Relaxed point defects in Cd5OS4 (I-4m2)

Each is one defect in a periodic cell, named by the atoms that it adds and removes. Nearby atoms may have rearranged, and its site needn't be the most stable one. Unless it was free, the lattice is the bulk crystal's, which may come from another functional.

Ge in place of one S atom (Cd45GeO9S35, charge -2), loosely relaxed in r2SCAN:
90
Lattice="12.2781 0 0 0 12.2781 0 6.139 6.139 13.8195" pbc="T T T"
Cd 8.196 4.136 0.003
Cd 4.04 8.188 0.058
Cd 8.235 8.193 0.063
S 12.275 2.042 1.44
S 4.076 2.039 1.451
S 8.198 2.056 1.455
S 4.084 6.111 1.503
S 8.13 6.132 1.525
S 12.247 6.124 1.465
S 12.294 10.243 1.469
S 4.13 10.252 1.512
S 8.17 10.266 1.509
Cd 6.136 2.034 2.945
Cd 2.036 2.042 2.958
Cd 10.237 2.044 2.962
Cd 2.023 6.126 2.977
Cd 10.191 6.135 2.991
Cd 2.076 10.232 2.985
Cd 10.232 10.237 2.977
Cd 6.082 6.245 3.172
Cd 6.156 10.091 3.177
S 10.372 8.188 4.438
S 14.212 8.176 4.433
S 6.136 4.01 4.477
S 2.045 4.071 4.455
S 10.24 4.073 4.459
S 2.051 12.292 4.454
S 6.148 12.335 4.47
S 10.246 12.292 4.457
Ge 6.165 8.167 4.807
Cd 12.285 4.093 5.939
Cd 3.954 8.147 5.946
Cd 12.289 12.282 5.939
Cd 4.097 4.068 5.973
Cd 8.181 4.09 5.968
Cd 8.363 8.204 5.974
Cd 4.109 12.287 5.965
Cd 8.187 12.301 5.967
Cd 12.293 8.185 6.051
O 12.286 6.112 6.933
O 3.993 10.304 6.922
O 12.293 10.261 6.933
O 4.069 14.315 6.936
O 8.211 14.333 6.933
O 12.282 14.327 6.898
O 3.967 6.036 6.954
O 8.314 6.055 6.95
O 8.316 10.336 6.957
Cd 6.142 6.323 7.537
Cd 6.148 10.069 7.551
Cd 10.274 6.088 7.914
Cd 14.29 6.082 7.931
Cd 10.285 10.305 7.915
Cd 14.317 10.286 7.896
Cd 6.142 14.33 7.866
Cd 10.244 14.334 7.852
Cd 14.317 14.32 7.859
S 6.135 4.211 9.193
S 6.133 12.176 9.2
S 6.127 8.193 9.313
S 10.252 8.196 9.331
S 14.294 8.193 9.337
S 10.267 12.336 9.408
S 14.289 12.315 9.401
S 10.264 16.331 9.408
S 14.284 16.319 9.414
Cd 8.122 12.281 10.75
Cd 8.118 16.368 10.748
Cd 8.16 8.183 10.765
Cd 12.271 8.19 10.838
Cd 16.38 8.198 10.78
Cd 16.427 12.285 10.755
Cd 16.431 16.373 10.754
Cd 12.281 12.319 10.915
Cd 12.272 16.336 10.925
S 8.189 6.133 12.274
S 16.373 6.138 12.278
S 12.279 6.154 12.342
S 8.175 10.237 12.273
S 12.272 10.227 12.343
S 16.356 10.249 12.287
S 8.171 14.323 12.286
S 16.378 14.327 12.289
S 12.277 14.324 12.442
Cd 6.144 6.128 13.77
Cd 6.131 10.236 13.77
Cd 10.2 10.244 13.803
Cd 6.138 14.323 13.806
Cd 10.21 18.388 13.808
Cd 14.35 18.407 13.809

Ge in place of one S atom (Cd45GeO9S35, charge +2), loosely relaxed in r2SCAN:
90
Lattice="12.2781 0 0 0 12.2781 0 6.139 6.139 13.8195" pbc="T T T"
Cd 4.062 4.136 0.032
Cd 12.261 8.191 0.015
Cd 4.093 8.251 0.009
Cd 8.115 12.238 0.02
Cd 4.084 12.281 0.039
Cd 12.276 12.273 0.005
Cd 12.27 4.182 0.071
S 8.221 2.057 1.439
S 8.297 6.17 1.401
S 4.042 2.08 1.507
S 12.261 2.064 1.459
S 4.076 6.204 1.546
S 12.283 10.236 1.522
S 12.295 6.211 1.605
S 4.071 10.249 1.561
S 8.072 10.247 1.588
Cd 6.224 5.822 2.645
Cd 6.162 1.937 2.817
Cd 10.225 10.271 2.947
Cd 1.97 2.048 2.974
Cd 10.244 2.032 2.954
Cd 2.062 6.273 3.091
Cd 10.215 6.276 3.06
Cd 6.007 10.112 3.146
Cd 2.009 10.228 3.059
S 6.201 3.986 4.442
S 10.238 4.119 4.407
S 2.004 4.142 4.484
S 2.048 12.318 4.517
S 10.213 12.302 4.487
S 6.139 12.379 4.485
S 10.068 8.294 4.592
S 2.26 8.239 4.657
Cd 7.687 9.224 5.139
Ge 7.081 6.466 5.314
Cd 4.688 8.717 5.416
Cd 4.074 3.465 5.567
Cd 8.321 3.682 5.916
Cd 12.282 8.26 5.852
Cd 12.225 4.031 5.963
Cd 4.113 12.24 5.982
Cd 12.256 12.283 5.981
Cd 8.183 12.393 5.989
O 5.554 6.808 6.221
O 8.017 5.796 6.772
O 12.053 6.172 6.754
O 12.283 10.227 6.887
O 4.179 10.259 6.924
O 8.147 10.377 6.919
O 4.072 14.211 7.034
O 12.25 14.324 6.954
O 8.185 14.241 7.149
Cd 10.03 6.219 7.682
Cd 14.37 10.166 7.746
Cd 10.212 10.178 7.792
Cd 14.264 14.284 7.932
Cd 6.166 10.247 7.993
Cd 6.104 14.299 8.015
Cd 10.296 14.295 8.064
Cd 6.22 6.191 8.228
Cd 13.569 6.189 8.257
S 10.191 4.209 9.28
S 10.181 8.149 9.298
S 14.312 12.194 9.31
S 14.287 16.382 9.342
S 14.307 8.223 9.384
S 10.229 12.18 9.365
S 6.073 16.358 9.437
S 6.155 8.269 9.531
S 6.126 12.278 9.457
Cd 12.289 12.243 10.819
Cd 8.243 8.231 10.95
Cd 12.201 8.24 10.852
Cd 16.339 8.177 10.926
Cd 8.206 12.305 10.872
Cd 16.309 12.301 10.851
Cd 8.193 16.381 10.86
Cd 12.197 16.362 10.855
Cd 16.301 16.396 10.911
S 12.235 6.155 12.313
S 16.412 10.263 12.336
S 12.247 14.308 12.31
S 8.19 6.138 12.356
S 16.327 6.137 12.392
S 12.248 10.248 12.373
S 8.171 10.291 12.394
S 8.182 14.349 12.359
S 16.342 14.337 12.356
Cd 14.362 10.22 13.75
Cd 14.282 14.431 13.81

Ge in place of one S atom (Cd45GeO9S35, charge +4), loosely relaxed in r2SCAN:
90
Lattice="12.2781 0 0 0 12.2781 0 6.139 6.139 13.8195" pbc="T T T"
Cd 12.278 4.063 0.038
Cd 12.276 8.162 0.03
Cd 12.28 12.239 0.026
S 3.967 10.237 1.402
S 8.311 10.238 1.396
S 4.076 2.05 1.48
S 8.205 2.049 1.477
S 12.279 2.007 1.503
S 4.043 6.134 1.462
S 8.233 6.126 1.46
S 12.277 6.115 1.511
S 12.277 10.201 1.52
Cd 6.139 10.375 2.438
Cd 6.137 5.704 2.649
Cd 6.141 2.128 2.869
Cd 2.029 2.015 2.977
Cd 10.247 2.014 2.975
Cd 2.021 6.072 2.998
Cd 10.253 6.069 2.997
Cd 2.013 10.208 3.006
Cd 10.26 10.204 3.005
S 6.145 12.254 4.411
S 2.071 4.046 4.487
S 10.222 4.044 4.486
S 6.145 4.076 4.51
S 2.126 8.154 4.472
S 10.162 8.15 4.474
S 2.066 12.235 4.491
S 10.229 12.233 4.489
Ge 6.139 9.889 5.154
Cd 12.283 8.108 5.845
Cd 12.286 4.058 5.906
Cd 12.287 12.32 5.913
Cd 4.073 12.496 5.879
Cd 8.22 12.499 5.872
Cd 4.08 4.094 5.962
Cd 8.212 4.093 5.963
Cd 3.853 8.067 6.23
Cd 8.43 8.063 6.226
O 4.763 10.105 6.374
O 7.521 10.097 6.369
O 12.276 10.199 6.792
O 12.277 6.115 6.858
O 12.283 14.313 6.892
O 4.108 6.091 6.97
O 8.173 6.089 6.969
O 4.103 14.369 6.955
O 8.18 14.368 6.953
Cd 10.267 14.359 7.84
Cd 14.299 14.36 7.843
Cd 10.307 6.02 7.87
Cd 14.252 6.021 7.865
Cd 6.141 6.06 7.929
Cd 6.142 14.377 7.895
Cd 10.602 10.255 8.148
Cd 6.146 10.272 8.211
Cd 13.944 10.258 8.155
S 6.143 8.122 9.346
S 10.155 8.135 9.265
S 14.387 8.135 9.266
S 10.177 12.322 9.338
S 14.36 12.325 9.344
S 6.134 12.366 9.389
S 10.216 16.333 9.373
S 14.321 16.337 9.374
S 6.13 16.354 9.396
Cd 12.271 8.127 10.795
Cd 12.267 16.361 10.833
Cd 8.159 8.156 10.886
Cd 16.396 8.154 10.873
Cd 8.162 12.273 10.907
Cd 12.266 12.324 10.853
Cd 16.382 12.272 10.904
Cd 8.174 16.348 10.856
Cd 16.362 16.346 10.858
S 8.153 6.117 12.316
S 12.275 6.135 12.311
S 16.407 6.118 12.313
S 8.156 10.208 12.317
S 12.275 10.207 12.252
S 16.402 10.204 12.312
S 8.154 14.316 12.336
S 12.273 14.333 12.338
S 16.397 14.313 12.337
Cd 10.201 6.19 13.75
Cd 14.357 6.193 13.742
Cd 14.342 10.207 13.746
Cd 10.216 10.212 13.753
Cd 10.206 14.3 13.76
Cd 14.344 14.294 13.76

Ge in place of one S atom (Cd45GeO9S35, charge -1, atomic moments summing to 0.6 μB), loosely relaxed in r2SCAN:
90
Lattice="12.2781 0 0 0 12.2781 0 6.139 6.139 13.8195" pbc="T T T"
Cd 0 8.184 0.003
Cd 4.076 8.182 0.039
Cd 8.202 8.193 0.036
Cd 12.266 12.26 0
S 8.25 6.092 1.441
S 4.015 10.294 1.428
S 8.193 2.039 1.463
S 12.278 2.045 1.476
S 4.088 2.057 1.464
S 4.147 6.117 1.498
S 12.308 6.142 1.513
S 12.236 10.225 1.515
S 8.127 10.257 1.496
Cd 2.052 2.045 2.973
Cd 6.141 2.043 2.958
Cd 10.228 2.038 2.976
Cd 6.249 6.147 3.034
Cd 10.24 6.148 3.005
Cd 2.106 6.151 2.999
Cd 2.03 10.218 3.001
Cd 6.011 10.208 3.025
Cd 10.159 10.212 3.001
S 6.153 4.03 4.484
S 2.062 4.085 4.468
S 10.238 4.078 4.468
S 2.088 8.183 4.51
Ge 6.154 8.183 4.527
S 10.211 8.18 4.515
S 2.05 12.286 4.466
S 6.135 12.331 4.475
S 10.227 12.278 4.47
Cd 12.29 4.089 5.935
Cd 12.29 8.186 5.94
Cd 12.28 12.287 5.937
Cd 4.11 4.104 5.963
Cd 8.191 4.071 5.972
Cd 4.1 12.302 5.966
Cd 8.173 12.265 5.961
Cd 8.184 8.115 6.102
Cd 4.113 8.243 6.099
O 4.051 6.113 6.935
O 12.292 6.131 6.892
O 12.277 10.241 6.887
O 8.235 10.255 6.932
O 4.077 14.343 6.917
O 8.201 14.304 6.917
O 12.28 14.328 6.893
O 8.266 6.039 6.997
O 4.023 10.326 6.982
Cd 6.147 6.182 7.763
Cd 6.141 10.198 7.753
Cd 10.258 10.26 7.847
Cd 6.14 14.326 7.83
Cd 10.24 14.319 7.84
Cd 14.319 14.336 7.845
Cd 10.296 6.097 7.894
Cd 14.312 6.122 7.859
Cd 14.278 10.284 7.884
S 6.128 8.194 9.324
S 10.229 8.192 9.315
S 14.316 8.195 9.317
S 6.138 12.255 9.284
S 6.131 16.396 9.288
S 10.241 12.292 9.352
S 14.297 12.321 9.372
S 10.251 16.332 9.374
S 14.303 16.364 9.358
Cd 8.168 8.198 10.793
Cd 12.272 8.19 10.802
Cd 16.372 8.177 10.803
Cd 8.161 12.287 10.794
Cd 16.389 12.284 10.793
Cd 8.16 16.364 10.796
Cd 16.386 16.361 10.798
Cd 12.263 12.302 10.861
Cd 12.28 16.345 10.867
S 8.145 6.147 12.281
S 16.37 6.132 12.301
S 12.273 6.154 12.307
S 8.184 10.24 12.3
S 12.282 10.224 12.312
S 16.403 10.231 12.288
S 8.181 14.322 12.314
S 16.375 14.323 12.315
S 12.276 14.322 12.377
Cd 10.2 6.18 13.758
Cd 6.15 10.247 13.817
Cd 14.355 10.21 13.771
Cd 10.229 10.25 13.801
Cd 14.326 18.403 13.8

Ge in place of one S atom (Cd45GeO9S35, charge +3, atomic moments summing to 0.6 μB), loosely relaxed in r2SCAN:
90
Lattice="12.2781 0 0 0 12.2781 0 6.139 6.139 13.8195" pbc="T T T"
Cd 4.069 4.088 0.044
Cd 12.262 4.141 0.024
Cd 4.111 8.209 0.018
Cd 4.102 12.256 0.031
S 8.273 6.139 1.403
S 4.053 2.032 1.53
S 8.195 2.017 1.462
S 12.259 2.06 1.464
S 4.094 6.168 1.542
S 12.302 6.179 1.532
S 8.257 10.21 1.498
S 12.389 10.247 1.473
S 4.133 10.208 1.578
Cd 6.221 5.79 2.683
Cd 6.154 1.887 2.872
Cd 10.239 2.028 2.949
Cd 10.376 10.266 2.924
Cd 6.213 10.381 2.903
Cd 1.967 2.037 2.973
Cd 2.047 6.164 3.017
Cd 10.246 6.209 2.984
Cd 2.066 10.269 3.05
S 6.179 3.942 4.44
S 10.219 4.112 4.402
S 14.268 4.117 4.497
S 2.115 8.187 4.541
S 10.157 8.247 4.488
S 2.049 12.313 4.536
S 10.208 12.278 4.466
S 6.149 12.267 4.563
Cd 7.917 9.263 5.144
Ge 6.915 6.69 5.299
Cd 4.058 3.442 5.571
Cd 8.275 3.794 5.903
Cd 12.2 4.04 5.949
Cd 12.25 8.28 5.899
Cd 4.072 8.432 5.999
Cd 4.074 12.197 6.025
Cd 12.237 12.303 5.971
Cd 8.236 12.463 6.025
O 5.418 6.8 6.297
O 7.962 5.97 6.646
O 12.026 6.175 6.744
O 12.254 10.255 6.907
O 8.166 10.436 6.925
O 12.244 14.334 6.943
O 4.076 14.181 7.031
O 4.118 10.272 7.067
O 8.182 14.325 7.126
Cd 9.991 6.262 7.627
Cd 10.211 10.225 7.86
Cd 14.244 10.273 7.915
Cd 14.256 14.302 7.91
Cd 6.202 10.263 7.994
Cd 6.108 14.301 8.009
Cd 10.289 14.35 8.052
Cd 13.508 6.143 8.267
Cd 6.283 6.166 8.258
S 10.186 4.269 9.245
S 10.193 8.153 9.283
S 14.326 8.186 9.337
S 14.296 16.374 9.345
S 10.223 12.244 9.367
S 14.298 12.285 9.391
S 6.102 16.341 9.442
S 6.174 8.271 9.503
S 6.14 12.284 9.451
Cd 12.216 8.216 10.841
Cd 12.19 16.358 10.833
Cd 8.261 8.233 10.943
Cd 16.354 8.183 10.897
Cd 12.248 12.25 10.865
Cd 8.208 12.305 10.886
Cd 16.343 12.29 10.868
Cd 8.222 16.373 10.864
Cd 16.314 16.391 10.898
S 8.223 6.138 12.344
S 12.255 6.139 12.308
S 16.38 10.243 12.332
S 12.25 14.328 12.313
S 16.382 14.337 12.342
S 16.371 6.143 12.357
S 12.242 10.219 12.362
S 8.188 10.281 12.39
S 8.22 14.352 12.359
Cd 6.169 6.155 13.803
Cd 14.34 10.182 13.764
Cd 6.156 14.329 13.813
Cd 14.31 14.349 13.754
Cd 14.304 18.396 13.783

Ge in place of one S atom (Cd45GeO9S35), relaxed in r2SCAN:
90
Lattice="12.2781 0 0 0 12.2781 0 6.139 6.139 13.8195" pbc="T T T"
Cd 12.261 0.032 0.007
Cd 12.275 4.155 0.019
Cd 8.185 8.151 0.044
Cd 12.24 8.195 0.022
Cd 8.122 12.102 0.058
S 8.25 1.936 1.417
S 4.047 6.083 1.448
S 8.24 6.063 1.45
S 4.077 1.985 1.461
S 12.309 2.082 1.481
S 12.285 6.178 1.55
S 3.953 10.199 1.472
S 12.125 10.26 1.495
S 7.971 10.109 1.644
Cd 6.182 1.756 2.852
Cd 6.154 5.995 2.859
Cd 10.252 2.019 2.961
Cd 2.062 2.106 3.001
Cd 2.081 6.215 3.037
Cd 10.216 6.151 3.037
Cd 1.888 10.24 2.972
Cd 10.098 10.224 3.03
Cd 5.879 9.909 3.123
S 6.289 3.797 4.262
S 10.276 4.056 4.436
S 2.128 4.149 4.518
S 10.104 8.194 4.53
S 14.295 8.244 4.547
S 6.147 12.106 4.47
S 2.055 12.31 4.463
S 10.225 12.283 4.486
Ge 6.002 7.237 5.077
Cd 4.287 9.167 5.347
Cd 4.315 4.146 5.769
Cd 8.197 4.023 5.898
Cd 12.302 4.093 5.9
Cd 12.204 8.262 5.911
Cd 12.281 12.316 5.948
Cd 4.122 12.549 5.931
Cd 8.18 12.292 5.983
Cd 8.103 8.256 6.118
O 4.948 6.256 6.256
O 12.175 6.165 6.829
O 8.314 5.943 6.942
O 12.266 10.274 6.911
O 8.204 14.306 6.936
O 12.293 14.358 6.899
O 4.127 14.512 6.923
O 8.22 10.31 6.996
O 4.038 10.574 6.969
Cd 6.118 10.249 7.844
Cd 14.297 10.319 7.836
Cd 14.341 14.409 7.805
Cd 10.221 6.097 7.902
Cd 10.255 10.277 7.907
Cd 10.251 14.345 7.855
Cd 6.176 14.374 7.888
Cd 6.385 6.2 7.965
Cd 13.772 6.229 8.231
S 10.248 8.185 9.347
S 6.116 12.309 9.329
S 14.3 12.376 9.327
S 6.103 8.236 9.389
S 14.331 8.299 9.391
S 10.239 12.321 9.375
S 10.276 16.34 9.407
S 6.118 16.411 9.362
S 14.339 16.409 9.367
Cd 8.178 8.215 10.825
Cd 8.159 12.293 10.809
Cd 12.286 12.293 10.84
Cd 16.348 12.296 10.807
Cd 8.183 16.364 10.827
Cd 12.254 8.217 10.896
Cd 16.379 8.158 10.902
Cd 12.291 16.295 10.906
Cd 16.396 16.388 10.871
S 8.137 6.148 12.296
S 12.26 6.118 12.328
S 8.161 10.252 12.31
S 16.389 10.254 12.31
S 8.125 14.326 12.322
S 16.337 14.331 12.334
S 16.312 6.118 12.382
S 12.273 10.255 12.353
S 12.262 14.286 12.399
Cd 10.196 10.176 13.801
Cd 14.351 10.152 13.8
Cd 10.165 14.283 13.815
Cd 10.178 18.368 13.784

Ge in place of one S atom (Cd45GeO9S35, charge +1, atomic moments summing to 0.6 μB), relaxed in r2SCAN:
90
Lattice="12.2781 0 0 0 12.2781 0 6.139 6.139 13.8195" pbc="T T T"
Cd 12.257 0.039 0.017
Cd 12.279 4.149 0.022
Cd 4.049 8.129 -0.001
Cd 8.164 8.145 0.005
Cd 12.235 8.197 0.014
Cd 8.137 12.128 0.016
S 8.249 1.937 1.421
S 8.279 6.061 1.422
S 4.073 1.98 1.474
S 12.295 2.086 1.494
S 4.09 6.089 1.488
S 12.317 6.182 1.54
S 3.954 10.179 1.5
S 12.144 10.257 1.491
S 8.022 10.119 1.6
Cd 6.18 1.736 2.833
Cd 6.224 5.792 2.8
Cd 10.244 2.023 2.978
Cd 2.048 2.114 3.002
Cd 10.254 6.14 3.012
Cd 2.091 6.228 3.041
Cd 5.938 10.146 3.023
Cd 1.876 10.243 2.997
Cd 10.126 10.244 3.02
S 6.288 3.728 4.32
S 10.272 4.072 4.449
S 2.12 4.16 4.516
S 10.127 8.191 4.493
S 6.131 12.138 4.537
S 2.044 12.319 4.465
S 10.216 12.284 4.5
S 2.09 8.254 4.569
Ge 5.906 7.129 4.999
Cd 4.363 9.165 5.405
Cd 4.28 4.082 5.782
Cd 8.214 4.054 5.912
Cd 12.306 4.094 5.91
Cd 12.233 8.264 5.891
Cd 8.198 12.297 6.014
Cd 12.279 12.317 5.958
Cd 4.067 12.55 5.971
Cd 8.154 8.23 6.08
O 4.981 6.193 6.259
O 12.153 6.177 6.817
O 8.247 6.079 6.877
O 12.25 10.265 6.9
O 8.205 14.331 6.937
O 12.288 14.362 6.903
O 8.174 10.254 6.955
O 4.035 10.576 6.99
O 4.11 14.497 6.97
Cd 14.276 10.308 7.842
Cd 14.316 14.407 7.845
Cd 10.192 6.127 7.874
Cd 6.106 10.288 7.884
Cd 10.237 10.26 7.891
Cd 10.256 14.347 7.86
Cd 6.18 14.372 7.888
Cd 6.347 6.177 8.026
Cd 13.729 6.236 8.246
S 10.234 8.187 9.345
S 10.22 12.308 9.349
S 14.293 12.36 9.333
S 6.122 8.248 9.375
S 14.322 8.299 9.395
S 6.129 12.332 9.355
S 6.122 16.389 9.385
S 10.237 16.374 9.366
S 14.323 16.422 9.371
Cd 8.182 8.214 10.848
Cd 8.171 12.294 10.83
Cd 12.267 12.28 10.825
Cd 16.342 12.3 10.809
Cd 12.244 8.222 10.899
Cd 16.382 8.162 10.883
Cd 12.255 16.314 10.88
Cd 8.185 16.354 10.854
Cd 16.378 16.387 10.873
S 8.133 6.144 12.309
S 12.244 6.118 12.328
S 8.172 10.254 12.327
S 16.411 10.252 12.295
S 8.142 14.322 12.345
S 16.337 14.331 12.332
S 16.331 6.127 12.364
S 12.272 10.261 12.36
S 12.247 14.294 12.363
Cd 14.373 10.136 13.769
Cd 10.202 10.18 13.817
Cd 10.17 18.363 13.794
